Relaxed structures: Pm-3m NbRh3(110) on P63mc AlN(11-20)

4 cells of NbRh3(110) on 3 of AlN(11-20), with [1-10] along [1-100]; the film is strained by −1.6% and −3.4% in the plane and +2.2% along its normal. The learned potential PET-MAD placed the film on the substrate, for up to three pairs of terminations. DFT then relaxed up to 6 Å on each side of the interface, with the rest of the substrate held and the rest of the film rigid, and the same atoms of each slab alone.

The interface (72 Al, 72 N, 20 Nb and 60 Rh atoms), relaxed in r2SCAN+rVV10:
224
Lattice="0 5.3721 0 -14.9154 0 0 0 0 46.08" pbc="T T F"
N -11.808 0.896 7.104
N -6.837 0.896 7.104
N -1.865 0.896 7.104
N -14.293 4.478 7.105
N -9.321 4.478 7.105
N -4.349 4.478 7.105
Al -10.046 0.734 7.276
Al -5.074 0.734 7.276
Al -0.102 0.734 7.276
Al -12.53 4.64 7.272
Al -7.559 4.64 7.272
Al -2.587 4.64 7.272
N -14.324 1.79 8.625
Al -12.428 1.804 8.588
N -9.353 1.79 8.625
Al -7.456 1.804 8.588
N -4.381 1.79 8.625
Al -2.484 1.804 8.588
N -11.838 3.582 8.623
Al -9.943 3.568 8.587
N -6.867 3.582 8.623
Al -4.971 3.568 8.587
N -1.895 3.582 8.623
Al 0.001 3.568 8.587
N -11.853 0.905 10.18
Al -9.953 0.891 10.199
N -6.881 0.905 10.18
Al -4.981 0.891 10.199
N -1.909 0.905 10.18
Al -0.009 0.891 10.199
N -14.338 4.468 10.18
Al -12.438 4.482 10.198
N -9.366 4.468 10.18
Al -7.466 4.482 10.198
N -4.395 4.468 10.18
Al -2.494 4.482 10.198
N -14.333 1.79 11.733
Al -12.438 1.794 11.735
N -9.361 1.79 11.733
Al -7.466 1.794 11.735
N -4.39 1.79 11.733
Al -2.494 1.794 11.735
N -11.848 3.582 11.732
Al -9.952 3.579 11.734
N -6.876 3.582 11.732
Al -4.98 3.579 11.734
N -1.904 3.582 11.732
Al -0.009 3.579 11.734
N -11.849 0.895 13.281
Al -9.952 0.895 13.281
N -6.878 0.895 13.281
Al -4.98 0.895 13.281
N -1.906 0.895 13.281
Al -0.008 0.895 13.281
N -14.335 4.477 13.281
Al -12.438 4.477 13.281
N -9.364 4.477 13.281
Al -7.466 4.477 13.281
N -4.392 4.477 13.281
Al -2.494 4.477 13.281
N -14.335 1.791 14.832
Al -12.438 1.791 14.832
N -9.364 1.791 14.832
Al -7.466 1.791 14.832
N -4.392 1.791 14.832
Al -2.494 1.791 14.832
N -11.849 3.581 14.832
Al -9.952 3.581 14.832
N -6.878 3.581 14.832
Al -4.98 3.581 14.832
N -1.906 3.581 14.832
Al -0.008 3.581 14.832
N -11.849 0.895 16.383
Al -9.952 0.895 16.383
N -6.878 0.895 16.383
Al -4.98 0.895 16.383
N -1.906 0.895 16.383
Al -0.008 0.895 16.383
N -14.335 4.477 16.383
Al -12.438 4.477 16.383
N -9.364 4.477 16.383
Al -7.466 4.477 16.383
N -4.392 4.477 16.383
Al -2.494 4.477 16.383
N -14.335 1.791 17.934
Al -12.438 1.791 17.934
N -9.364 1.791 17.934
Al -7.466 1.791 17.934
N -4.392 1.791 17.934
Al -2.494 1.791 17.934
N -11.849 3.581 17.934
Al -9.952 3.581 17.934
N -6.878 3.581 17.934
Al -4.98 3.581 17.934
N -1.906 3.581 17.934
Al -0.008 3.581 17.934
N -11.84 0.899 19.488
Al -9.949 0.888 19.504
N -6.879 0.889 19.472
Al -4.98 0.89 19.487
N -1.903 0.893 19.469
Al -0.003 0.891 19.474
N -14.326 4.476 19.486
Al -12.428 4.476 19.504
N -9.371 4.46 19.51
Al -7.473 4.474 19.477
N -4.39 4.473 19.487
Al -2.49 4.479 19.474
N -14.321 1.789 21.003
Al -12.426 1.794 21.042
Al -7.465 1.792 21.012
N -4.389 1.78 21.047
Al -2.492 1.801 21.008
Al -14.906 3.577 21.044
N -6.876 3.574 21.006
Al -4.985 3.567 21.034
N -1.891 3.581 21.003
N -9.356 1.759 21.084
N -11.85 3.59 21.078
Al -9.955 3.557 21.085
N -6.855 0.878 22.527
N -1.907 0.892 22.53
Al -0.019 0.897 22.541
Al -2.488 4.476 22.543
N -11.801 0.901 22.59
Al -4.971 0.858 22.596
N -14.328 4.487 22.609
Al -7.459 4.463 22.559
N -4.376 4.453 22.584
Al -9.911 0.836 22.661
N -9.338 4.406 22.66
Al -12.43 4.492 22.666
N -14.286 1.884 23.962
N -6.796 3.527 24.017
N -1.946 3.522 24.037
Al -2.498 1.746 24.106
Al -7.361 1.761 24.098
Al -12.432 1.86 24.089
N -4.421 1.725 24.201
N -11.765 3.604 24.201
Al -4.913 3.561 24.163
Al -0.069 3.583 24.188
N -9.279 1.678 24.298
Al -9.881 3.49 24.294
Rh -10.707 0.248 25.392
Rh -14.415 0.39 25.4
Rh -2.71 5.015 25.419
Rh -6.854 5.073 25.372
Nb -4.785 1.299 26.253
Rh -12.556 3.877 26.324
Nb -8.753 1.388 26.554
Rh -8.698 3.964 26.691
Rh -4.874 3.996 26.678
Rh -1.043 3.872 26.823
Nb -12.401 1.343 26.887
Nb -1.192 1.344 26.88
Rh -6.753 0.004 27.977
Rh -6.727 2.645 28.041
Rh -10.515 5.31 28.04
Rh -3.095 5.33 28.036
Rh -3.122 2.622 28.069
Rh -10.525 2.658 28.066
Rh -14.165 5.27 28.116
Rh -14.174 2.615 28.188
Rh -8.633 1.288 29.404
Nb -8.59 3.959 29.428
Rh -12.337 1.264 29.543
Rh -4.928 1.274 29.462
Rh -1.193 1.265 29.484
Nb -1.209 3.934 29.466
Nb -12.334 3.956 29.499
Nb -4.943 3.964 29.492
Rh -6.79 5.301 30.849
Rh -14.228 2.61 30.885
Rh -10.473 2.612 30.864
Rh -6.783 2.61 30.85
Rh -3.054 2.608 30.859
Rh -14.233 5.294 30.869
Rh -10.465 5.299 30.853
Rh -3.05 5.292 30.853
Nb -12.363 1.27 32.252
Nb -8.634 1.27 32.252
Nb -4.906 1.27 32.252
Nb -1.177 1.27 32.252
Rh -12.363 3.955 32.252
Rh -8.634 3.955 32.252
Rh -4.906 3.955 32.252
Rh -1.177 3.955 32.252
Rh -14.228 2.606 33.619
Rh -10.499 2.606 33.619
Rh -6.77 2.606 33.619
Rh -3.041 2.606 33.619
Rh -14.228 5.296 33.633
Rh -10.499 5.296 33.633
Rh -6.77 5.296 33.633
Rh -3.041 5.296 33.633
Rh -12.363 1.27 35.018
Rh -8.634 1.27 35.018
Rh -4.906 1.27 35.018
Rh -1.177 1.27 35.018
Nb -12.364 3.957 35.036
Nb -8.635 3.957 35.036
Nb -4.906 3.957 35.036
Nb -1.177 3.957 35.036
Rh -14.228 2.636 36.364
Rh -10.499 2.636 36.364
Rh -6.771 2.636 36.364
Rh -3.042 2.636 36.364
Rh -14.227 5.31 36.405
Rh -10.498 5.31 36.405
Rh -6.769 5.31 36.405
Rh -3.04 5.31 36.405
Nb -12.363 1.355 37.787
Nb -8.634 1.355 37.787
Nb -4.905 1.355 37.787
Nb -1.176 1.355 37.787
Rh -12.363 3.942 37.756
Rh -8.634 3.942 37.756
Rh -4.905 3.942 37.756
Rh -1.177 3.942 37.756
Rh -14.222 0.207 39.017
Rh -10.493 0.207 39.017
Rh -6.765 0.207 39.017
Rh -3.036 0.207 39.017

The strained slab of Pm-3m NbRh3(110) alone (20 Nb and 60 Rh atoms), relaxed in r2SCAN+rVV10:
80
Lattice="0 5.3721 0 -14.9154 0 0 0 0 26.88" pbc="T T F"
Rh -14.2 0.143 6.66
Rh -10.469 0.142 6.66
Rh -6.741 0.142 6.66
Rh -3.012 0.142 6.66
Nb -12.335 1.321 7.889
Nb -8.607 1.321 7.889
Nb -4.878 1.321 7.889
Nb -1.149 1.321 7.889
Rh -12.335 3.89 7.927
Rh -8.606 3.889 7.927
Rh -4.877 3.889 7.927
Rh -1.149 3.889 7.927
Rh -14.2 2.583 9.296
Rh -10.471 2.583 9.296
Rh -6.742 2.583 9.296
Rh -3.013 2.583 9.296
Rh -14.2 5.253 9.273
Rh -10.471 5.253 9.273
Rh -6.742 5.253 9.274
Rh -3.013 5.253 9.273
Nb -12.335 3.905 10.647
Nb -8.606 3.904 10.647
Nb -4.878 3.905 10.647
Nb -1.149 3.904 10.647
Rh -12.335 1.227 10.651
Rh -8.606 1.227 10.651
Rh -4.877 1.227 10.651
Rh -1.149 1.227 10.651
Rh -14.2 2.55 12.068
Rh -10.471 2.55 12.068
Rh -6.742 2.55 12.068
Rh -3.013 2.55 12.068
Rh -14.2 5.242 12.062
Rh -10.471 5.242 12.062
Rh -6.742 5.242 12.062
Rh -3.013 5.242 12.062
Nb -12.335 1.214 13.443
Nb -8.607 1.214 13.443
Nb -4.878 1.214 13.443
Nb -1.149 1.214 13.443
Rh -12.335 3.9 13.443
Rh -8.607 3.9 13.443
Rh -4.878 3.9 13.443
Rh -1.149 3.9 13.443
Rh -14.2 2.551 14.809
Rh -10.471 2.551 14.809
Rh -6.742 2.551 14.809
Rh -3.013 2.551 14.809
Rh -14.2 5.241 14.823
Rh -10.471 5.241 14.823
Rh -6.742 5.241 14.823
Rh -3.014 5.241 14.823
Rh -12.335 1.215 16.208
Rh -8.607 1.215 16.208
Rh -4.878 1.215 16.208
Rh -1.149 1.215 16.208
Nb -12.336 3.902 16.227
Nb -8.607 3.902 16.227
Nb -4.878 3.902 16.227
Nb -1.149 3.902 16.227
Rh -14.2 2.581 17.554
Rh -10.472 2.581 17.554
Rh -6.743 2.581 17.554
Rh -3.014 2.581 17.554
Rh -14.199 5.255 17.595
Rh -10.47 5.255 17.595
Rh -6.741 5.255 17.595
Rh -3.012 5.255 17.595
Rh -12.335 3.887 18.946
Rh -8.606 3.887 18.946
Rh -4.878 3.887 18.946
Rh -1.149 3.887 18.946
Nb -12.335 1.3 18.977
Nb -8.606 1.3 18.977
Nb -4.877 1.3 18.977
Nb -1.149 1.3 18.977
Rh -14.194 0.152 20.208
Rh -10.466 0.152 20.208
Rh -6.737 0.152 20.208
Rh -3.008 0.152 20.208

The interface (72 Al, 72 N, 20 Nb and 60 Rh atoms), relaxed in r2SCAN+rVV10:
224
Lattice="0 5.3721 0 -14.9154 0 0 0 0 44.8" pbc="T T F"
N -11.808 0.896 6.723
N -6.837 0.896 6.723
N -1.865 0.896 6.723
N -14.293 4.478 6.724
N -9.321 4.478 6.724
N -4.349 4.478 6.724
Al -10.046 0.734 6.894
Al -5.074 0.734 6.894
Al -0.102 0.734 6.894
Al -12.53 4.64 6.891
Al -7.559 4.64 6.891
Al -2.587 4.64 6.891
N -14.324 1.79 8.244
Al -12.428 1.804 8.206
N -9.353 1.79 8.244
Al -7.456 1.804 8.206
N -4.381 1.79 8.244
Al -2.484 1.804 8.206
N -11.838 3.582 8.242
Al -9.943 3.568 8.205
N -6.867 3.582 8.242
Al -4.971 3.568 8.205
N -1.895 3.582 8.242
Al 0.001 3.568 8.205
N -11.853 0.905 9.799
Al -9.953 0.891 9.818
N -6.881 0.905 9.799
Al -4.981 0.891 9.818
N -1.909 0.905 9.799
Al -0.009 0.891 9.818
N -14.338 4.468 9.799
Al -12.438 4.482 9.817
N -9.366 4.468 9.799
Al -7.466 4.482 9.817
N -4.395 4.468 9.799
Al -2.494 4.482 9.817
N -14.333 1.79 11.352
Al -12.438 1.794 11.354
N -9.361 1.79 11.352
Al -7.466 1.794 11.354
N -4.39 1.79 11.352
Al -2.494 1.794 11.354
N -11.848 3.582 11.351
Al -9.952 3.579 11.353
N -6.876 3.582 11.351
Al -4.98 3.579 11.353
N -1.904 3.582 11.351
Al -0.009 3.579 11.353
N -11.849 0.895 12.9
Al -9.952 0.895 12.9
N -6.878 0.895 12.9
Al -4.98 0.895 12.9
N -1.906 0.895 12.9
Al -0.008 0.895 12.9
N -14.335 4.477 12.9
Al -12.438 4.477 12.9
N -9.364 4.477 12.9
Al -7.466 4.477 12.9
N -4.392 4.477 12.9
Al -2.494 4.477 12.9
N -14.335 1.791 14.451
Al -12.438 1.791 14.451
N -9.364 1.791 14.451
Al -7.466 1.791 14.451
N -4.392 1.791 14.451
Al -2.494 1.791 14.451
N -11.849 3.581 14.451
Al -9.952 3.581 14.451
N -6.878 3.581 14.451
Al -4.98 3.581 14.451
N -1.906 3.581 14.451
Al -0.008 3.581 14.451
N -11.849 0.895 16.002
Al -9.952 0.895 16.002
N -6.878 0.895 16.002
Al -4.98 0.895 16.002
N -1.906 0.895 16.002
Al -0.008 0.895 16.002
N -14.335 4.477 16.002
Al -12.438 4.477 16.002
N -9.364 4.477 16.002
Al -7.466 4.477 16.002
N -4.392 4.477 16.002
Al -2.494 4.477 16.002
N -14.335 1.791 17.552
Al -12.438 1.791 17.552
N -9.364 1.791 17.552
Al -7.466 1.791 17.552
N -4.392 1.791 17.552
Al -2.494 1.791 17.552
N -11.849 3.581 17.552
Al -9.952 3.581 17.552
N -6.878 3.581 17.552
Al -4.98 3.581 17.552
N -1.906 3.581 17.552
Al -0.008 3.581 17.552
N -11.848 0.894 19.1
Al -9.95 0.89 19.115
N -6.876 0.897 19.097
Al -4.977 0.896 19.101
N -1.906 0.903 19.112
Al -0.01 0.893 19.103
N -14.334 4.475 19.097
Al -12.435 4.477 19.101
N -9.363 4.469 19.112
Al -7.467 4.479 19.103
N -4.39 4.478 19.1
Al -2.492 4.482 19.115
Al -12.438 1.794 20.646
Al -7.466 1.802 20.638
N -4.387 1.794 20.642
N -11.844 3.579 20.642
Al -4.98 3.579 20.646
Al -0.008 3.571 20.638
N -14.338 1.78 20.655
N -9.362 1.769 20.678
Al -2.494 1.81 20.669
Al -9.951 3.563 20.669
N -6.88 3.593 20.655
N -1.904 3.603 20.678
N -11.838 0.899 22.193
N -6.833 0.9 22.169
Al -4.951 0.876 22.194
N -1.916 0.923 22.235
Al -0.035 0.859 22.208
N -9.373 4.45 22.235
N -14.291 4.474 22.169
Al -12.409 4.497 22.194
Al -7.493 4.515 22.207
N -4.38 4.474 22.193
Al -9.949 0.859 22.261
Al -2.492 4.514 22.261
Al -7.427 1.884 23.608
Al -14.885 3.489 23.608
N -14.362 1.741 23.713
N -9.265 1.736 23.745
Al -12.511 1.811 23.681
N -4.335 1.834 23.657
N -11.792 3.54 23.657
N -6.904 3.633 23.713
Al -5.053 3.563 23.682
N -1.807 3.638 23.745
Al -2.457 1.891 23.793
Al -9.915 3.482 23.793
Rh -0.593 1.343 25.615
Rh -8.051 4.035 25.615
Rh -8.363 1.301 25.739
Rh -4.467 1.434 25.672
Rh -11.925 3.944 25.671
Rh -0.905 4.077 25.738
Rh -11.861 1.212 25.89
Rh -4.403 4.167 25.89
Nb -13.794 2.688 27.003
Nb -6.337 2.691 27.003
Rh -6.303 0.035 27.111
Nb -10.046 2.709 27.056
Nb -2.588 2.67 27.055
Rh -13.76 5.343 27.111
Rh -2.594 0.077 27.163
Rh -10.052 5.302 27.163
Rh -8.178 1.345 28.463
Rh -4.469 1.363 28.516
Rh -0.714 1.359 28.457
Rh -11.927 4.016 28.516
Rh -8.172 4.02 28.457
Rh -0.72 4.035 28.463
Rh -11.916 1.341 28.562
Rh -4.459 4.038 28.561
Nb -6.325 0.008 29.837
Nb -2.586 0.016 29.842
Nb -13.783 5.371 29.837
Nb -10.044 5.363 29.842
Rh -13.792 2.689 29.865
Rh -10.04 2.688 29.859
Rh -6.334 2.69 29.865
Rh -2.583 2.691 29.859
Rh -11.915 1.347 31.256
Rh -8.186 1.347 31.256
Rh -4.458 1.347 31.256
Rh -0.729 1.347 31.256
Rh -11.915 4.032 31.256
Rh -8.186 4.032 31.256
Rh -4.458 4.032 31.256
Rh -0.729 4.032 31.256
Rh -13.78 0.004 32.651
Rh -10.051 0.004 32.651
Rh -6.322 0.004 32.651
Rh -2.593 0.004 32.651
Nb -13.78 2.689 32.651
Nb -10.051 2.689 32.651
Nb -6.322 2.689 32.651
Nb -2.593 2.689 32.651
Rh -11.916 1.345 34.043
Rh -8.187 1.345 34.043
Rh -4.458 1.345 34.043
Rh -0.729 1.345 34.043
Rh -11.915 4.029 34.041
Rh -8.186 4.029 34.041
Rh -4.457 4.029 34.041
Rh -0.729 4.029 34.041
Nb -13.78 0.003 35.427
Nb -10.051 0.003 35.427
Nb -6.322 0.003 35.427
Nb -2.593 0.003 35.427
Rh -13.78 2.686 35.461
Rh -10.051 2.686 35.461
Rh -6.323 2.686 35.461
Rh -2.594 2.686 35.461
Rh -11.915 1.354 36.873
Rh -8.186 1.354 36.873
Rh -4.457 1.354 36.873
Rh -0.728 1.354 36.873
Rh -11.916 4.016 36.874
Rh -8.187 4.016 36.874
Rh -4.458 4.016 36.874
Rh -0.729 4.016 36.874
Nb -13.779 2.687 38.05
Nb -10.05 2.687 38.05
Nb -6.321 2.687 38.05
Nb -2.593 2.687 38.05
Rh -13.781 5.369 38.124
Rh -10.053 5.369 38.124
Rh -6.324 5.369 38.124
Rh -2.595 5.369 38.124

The strained slab of Pm-3m NbRh3(110) alone (20 Nb and 60 Rh atoms), relaxed in r2SCAN+rVV10:
80
Lattice="0 5.3721 0 -14.9154 0 0 0 0 25.6" pbc="T T F"
Rh -11.914 1.367 6.638
Rh -8.185 1.367 6.638
Rh -4.456 1.367 6.638
Rh -0.727 1.367 6.638
Rh -11.914 4.021 6.638
Rh -8.185 4.021 6.638
Rh -4.456 4.021 6.638
Rh -0.728 4.021 6.638
Nb -13.779 2.694 7.863
Nb -10.05 2.694 7.863
Nb -6.321 2.694 7.863
Nb -2.592 2.694 7.863
Rh -13.778 0.008 7.991
Rh -10.05 0.008 7.991
Rh -6.321 0.008 7.991
Rh -2.592 0.008 7.991
Rh -11.914 1.357 9.329
Rh -8.185 1.357 9.329
Rh -4.456 1.357 9.329
Rh -0.727 1.357 9.329
Rh -11.914 4.031 9.329
Rh -8.185 4.031 9.329
Rh -4.456 4.031 9.329
Rh -0.728 4.031 9.329
Nb -13.779 0.008 10.688
Nb -10.05 0.008 10.688
Nb -6.321 0.008 10.688
Nb -2.592 0.008 10.688
Rh -13.778 2.694 10.703
Rh -10.05 2.694 10.703
Rh -6.321 2.694 10.703
Rh -2.592 2.694 10.703
Rh -11.914 1.351 12.079
Rh -8.185 1.351 12.079
Rh -4.457 1.351 12.079
Rh -0.728 1.351 12.079
Rh -11.914 4.037 12.079
Rh -8.185 4.037 12.079
Rh -4.457 4.037 12.079
Rh -0.728 4.037 12.079
Rh -13.779 0.008 13.474
Rh -10.05 0.008 13.474
Rh -6.321 0.008 13.474
Rh -2.592 0.008 13.474
Nb -13.779 2.694 13.474
Nb -10.05 2.694 13.474
Nb -6.321 2.694 13.474
Nb -2.592 2.694 13.474
Rh -11.914 1.349 14.866
Rh -8.185 1.349 14.866
Rh -4.457 1.349 14.866
Rh -0.728 1.349 14.866
Rh -11.914 4.034 14.864
Rh -8.185 4.034 14.864
Rh -4.456 4.034 14.864
Rh -0.727 4.034 14.864
Nb -13.779 0.007 16.25
Nb -10.05 0.007 16.25
Nb -6.321 0.007 16.25
Nb -2.592 0.007 16.25
Rh -13.779 2.691 16.283
Rh -10.05 2.691 16.283
Rh -6.321 2.691 16.283
Rh -2.593 2.691 16.283
Rh -11.914 1.359 17.695
Rh -8.185 1.359 17.695
Rh -4.456 1.359 17.695
Rh -0.727 1.359 17.695
Rh -11.915 4.021 17.697
Rh -8.186 4.021 17.697
Rh -4.457 4.021 17.697
Rh -0.728 4.021 17.697
Rh -13.78 0.002 18.946
Rh -10.052 0.002 18.946
Rh -6.323 0.002 18.946
Rh -2.594 0.002 18.946
Nb -13.778 2.691 18.872
Nb -10.049 2.691 18.872
Nb -6.32 2.691 18.872
Nb -2.591 2.691 18.872

The interface (72 Al, 72 N, 20 Nb and 60 Rh atoms), relaxed in r2SCAN+rVV10:
224
Lattice="0 5.3721 0 -14.9154 0 0 0 0 44.8" pbc="T T F"
N -11.808 0.896 6.777
N -6.837 0.896 6.777
N -1.865 0.896 6.777
N -14.293 4.478 6.778
N -9.321 4.478 6.778
N -4.349 4.478 6.778
Al -10.046 0.734 6.948
Al -5.074 0.734 6.948
Al -0.102 0.734 6.948
Al -12.53 4.64 6.945
Al -7.559 4.64 6.945
Al -2.587 4.64 6.945
N -14.324 1.79 8.297
Al -12.428 1.804 8.26
N -9.353 1.79 8.297
Al -7.456 1.804 8.26
N -4.381 1.79 8.297
Al -2.484 1.804 8.26
N -11.838 3.582 8.296
Al -9.943 3.568 8.259
N -6.867 3.582 8.296
Al -4.971 3.568 8.259
N -1.895 3.582 8.296
Al 0.001 3.568 8.259
N -11.853 0.905 9.853
Al -9.953 0.891 9.872
N -6.881 0.905 9.853
Al -4.981 0.891 9.872
N -1.909 0.905 9.853
Al -0.009 0.891 9.872
N -14.338 4.468 9.852
Al -12.438 4.482 9.871
N -9.366 4.468 9.852
Al -7.466 4.482 9.871
N -4.395 4.468 9.852
Al -2.494 4.482 9.871
N -14.333 1.79 11.405
Al -12.438 1.794 11.407
N -9.361 1.79 11.405
Al -7.466 1.794 11.407
N -4.39 1.79 11.405
Al -2.494 1.794 11.407
N -11.848 3.582 11.405
Al -9.952 3.579 11.407
N -6.876 3.582 11.405
Al -4.98 3.579 11.407
N -1.904 3.582 11.405
Al -0.009 3.579 11.407
N -11.849 0.895 12.954
Al -9.952 0.895 12.954
N -6.878 0.895 12.954
Al -4.98 0.895 12.954
N -1.906 0.895 12.954
Al -0.008 0.895 12.954
N -14.335 4.477 12.954
Al -12.438 4.477 12.954
N -9.364 4.477 12.954
Al -7.466 4.477 12.954
N -4.392 4.477 12.954
Al -2.494 4.477 12.954
N -14.335 1.791 14.505
Al -12.438 1.791 14.505
N -9.364 1.791 14.505
Al -7.466 1.791 14.505
N -4.392 1.791 14.505
Al -2.494 1.791 14.505
N -11.849 3.581 14.505
Al -9.952 3.581 14.505
N -6.878 3.581 14.505
Al -4.98 3.581 14.505
N -1.906 3.581 14.505
Al -0.008 3.581 14.505
N -11.849 0.895 16.055
Al -9.952 0.895 16.055
N -6.878 0.895 16.055
Al -4.98 0.895 16.055
N -1.906 0.895 16.055
Al -0.008 0.895 16.055
N -14.335 4.477 16.055
Al -12.438 4.477 16.055
N -9.364 4.477 16.055
Al -7.466 4.477 16.055
N -4.392 4.477 16.055
Al -2.494 4.477 16.055
N -14.335 1.791 17.606
Al -12.438 1.791 17.606
N -9.364 1.791 17.606
Al -7.466 1.791 17.606
N -4.392 1.791 17.606
Al -2.494 1.791 17.606
N -11.849 3.581 17.606
Al -9.952 3.581 17.606
N -6.878 3.581 17.606
Al -4.98 3.581 17.606
N -1.906 3.581 17.606
Al -0.008 3.581 17.606
N -1.903 0.887 19.141
N -9.361 4.485 19.141
N -11.85 0.898 19.164
Al -9.954 0.901 19.155
N -6.875 0.887 19.154
Al -4.978 0.895 19.176
Al -0.005 0.902 19.16
N -14.333 4.485 19.154
Al -12.435 4.476 19.176
Al -7.463 4.47 19.16
N -4.393 4.473 19.165
Al -2.496 4.471 19.155
N -14.329 1.822 20.702
Al -12.44 1.797 20.716
N -9.373 1.809 20.701
Al -7.471 1.767 20.701
N -4.383 1.785 20.743
Al -2.488 1.773 20.683
N -6.871 3.55 20.703
N -11.841 3.587 20.743
Al -9.945 3.599 20.683
Al -4.983 3.575 20.716
N -1.915 3.564 20.7
Al -0.014 3.604 20.701
N -6.852 0.847 22.233
N -1.828 0.797 22.164
N -14.311 4.525 22.233
N -9.286 4.575 22.165
Al -14.859 0.943 22.273
N -11.901 0.872 22.279
Al -10.014 0.948 22.263
Al -7.401 4.428 22.275
Al -2.557 4.425 22.263
N -4.443 4.5 22.279
Al -4.965 0.938 22.359
Al -12.423 4.434 22.359
Al -2.383 1.69 23.63
Al -9.843 3.683 23.63
Al -7.627 1.597 23.728
Al -0.17 3.773 23.729
N -9.454 1.884 23.76
N -14.341 1.952 23.833
N -6.881 3.418 23.836
N -1.998 3.491 23.761
Al -12.443 1.748 23.866
N -4.228 1.851 23.857
N -11.687 3.52 23.858
Al -4.983 3.624 23.866
Rh -3.337 0.054 25.418
Rh -10.804 5.292 25.423
Rh -6.958 0.165 25.672
Rh -14.413 5.195 25.675
Nb -10.662 2.562 25.825
Nb -3.213 2.789 25.829
Nb -14.434 2.518 25.903
Nb -6.974 2.842 25.904
Rh -12.561 1.31 26.983
Rh -1.421 1.327 26.991
Rh -8.88 4.03 26.993
Rh -5.104 4.049 26.985
Rh -8.869 1.295 27.083
Rh -5.094 1.34 27.09
Rh -12.553 4.016 27.092
Rh -1.411 4.061 27.083
Nb -3.252 0.001 28.506
Rh -14.445 2.682 28.515
Rh -10.707 2.67 28.474
Rh -6.987 2.675 28.515
Rh -3.249 2.687 28.474
Nb -14.437 5.357 28.487
Nb -10.711 5.357 28.506
Nb -6.979 5.371 28.487
Rh -12.573 1.328 29.864
Rh -8.847 1.342 29.885
Rh -5.116 1.347 29.881
Rh -1.393 1.334 29.873
Rh -12.573 4.01 29.881
Rh -8.851 4.023 29.873
Rh -5.115 4.029 29.863
Rh -1.39 4.015 29.885
Nb -14.44 2.678 31.265
Nb -10.711 2.678 31.265
Nb -6.982 2.678 31.265
Nb -3.253 2.678 31.265
Rh -14.44 5.364 31.265
Rh -10.711 5.364 31.265
Rh -6.982 5.364 31.265
Rh -3.253 5.364 31.265
Rh -12.575 1.335 32.66
Rh -8.847 1.335 32.66
Rh -5.118 1.335 32.66
Rh -1.389 1.335 32.66
Rh -12.575 4.021 32.66
Rh -8.847 4.021 32.66
Rh -5.118 4.021 32.66
Rh -1.389 4.021 32.66
Rh -14.439 2.678 34.019
Rh -10.711 2.678 34.019
Rh -6.982 2.678 34.019
Rh -3.253 2.678 34.019
Nb -14.44 5.365 34.055
Nb -10.711 5.365 34.055
Nb -6.983 5.365 34.055
Nb -3.254 5.365 34.055
Rh -12.575 1.337 35.404
Rh -8.847 1.337 35.404
Rh -5.118 1.337 35.404
Rh -1.389 1.337 35.404
Rh -12.575 4.017 35.406
Rh -8.846 4.017 35.406
Rh -5.117 4.017 35.406
Rh -1.388 4.017 35.406
Rh -14.439 5.365 36.744
Rh -10.71 5.365 36.744
Rh -6.981 5.365 36.744
Rh -3.252 5.365 36.744
Nb -14.44 2.678 36.867
Nb -10.711 2.678 36.867
Nb -6.983 2.678 36.867
Nb -3.254 2.678 36.867
Rh -12.573 1.343 38.086
Rh -8.844 1.343 38.086
Rh -5.115 1.343 38.086
Rh -1.386 1.343 38.086
Rh -12.574 4.008 38.086
Rh -8.845 4.008 38.086
Rh -5.117 4.008 38.086
Rh -1.388 4.008 38.086

The strained slab of Pm-3m NbRh3(110) alone (20 Nb and 60 Rh atoms), relaxed in r2SCAN+rVV10:
80
Lattice="0 5.3721 0 -14.9154 0 0 0 0 25.6" pbc="T T F"
Rh -14.413 5.367 6.628
Rh -10.684 5.367 6.628
Rh -6.956 5.367 6.628
Rh -3.227 5.367 6.628
Nb -14.413 2.681 6.743
Nb -10.684 2.681 6.743
Nb -6.956 2.681 6.743
Nb -3.227 2.681 6.743
Rh -12.549 1.341 7.866
Rh -8.82 1.341 7.866
Rh -5.091 1.341 7.866
Rh -1.362 1.341 7.866
Rh -12.549 4.021 7.865
Rh -8.82 4.021 7.865
Rh -5.091 4.021 7.865
Rh -1.362 4.021 7.865
Rh -14.413 2.682 9.299
Rh -10.684 2.682 9.299
Rh -6.956 2.681 9.299
Rh -3.227 2.682 9.299
Nb -14.413 5.368 9.35
Nb -10.684 5.368 9.35
Nb -6.955 5.368 9.35
Nb -3.227 5.368 9.35
Rh -12.549 1.346 10.736
Rh -8.82 1.346 10.736
Rh -5.091 1.346 10.736
Rh -1.362 1.346 10.736
Rh -12.549 4.017 10.736
Rh -8.82 4.017 10.736
Rh -5.091 4.017 10.736
Rh -1.362 4.017 10.736
Nb -14.413 2.682 12.126
Nb -10.684 2.682 12.126
Nb -6.955 2.682 12.126
Nb -3.227 2.682 12.126
Rh -14.413 5.368 12.126
Rh -10.684 5.368 12.126
Rh -6.955 5.368 12.126
Rh -3.227 5.368 12.126
Rh -12.549 1.339 13.521
Rh -8.82 1.339 13.521
Rh -5.091 1.339 13.521
Rh -1.362 1.339 13.521
Rh -12.549 4.025 13.521
Rh -8.82 4.025 13.521
Rh -5.091 4.025 13.521
Rh -1.362 4.025 13.521
Rh -14.413 2.682 14.88
Rh -10.684 2.682 14.88
Rh -6.955 2.682 14.88
Rh -3.226 2.682 14.88
Nb -14.414 5.369 14.916
Nb -10.685 5.369 14.916
Nb -6.956 5.369 14.916
Nb -3.227 5.369 14.916
Rh -12.549 1.341 16.265
Rh -8.82 1.341 16.265
Rh -5.091 1.341 16.265
Rh -1.362 1.341 16.265
Rh -12.548 4.021 16.267
Rh -8.819 4.021 16.267
Rh -5.09 4.021 16.267
Rh -1.361 4.021 16.267
Rh -14.412 5.368 17.605
Rh -10.683 5.368 17.605
Rh -6.955 5.368 17.605
Rh -3.226 5.368 17.605
Nb -14.414 2.681 17.727
Nb -10.685 2.681 17.727
Nb -6.956 2.681 17.727
Nb -3.227 2.681 17.727
Rh -12.546 1.346 18.947
Rh -8.817 1.346 18.947
Rh -5.089 1.346 18.947
Rh -1.36 1.346 18.947
Rh -12.548 4.011 18.946
Rh -8.819 4.011 18.946
Rh -5.09 4.011 18.946
Rh -1.361 4.011 18.946
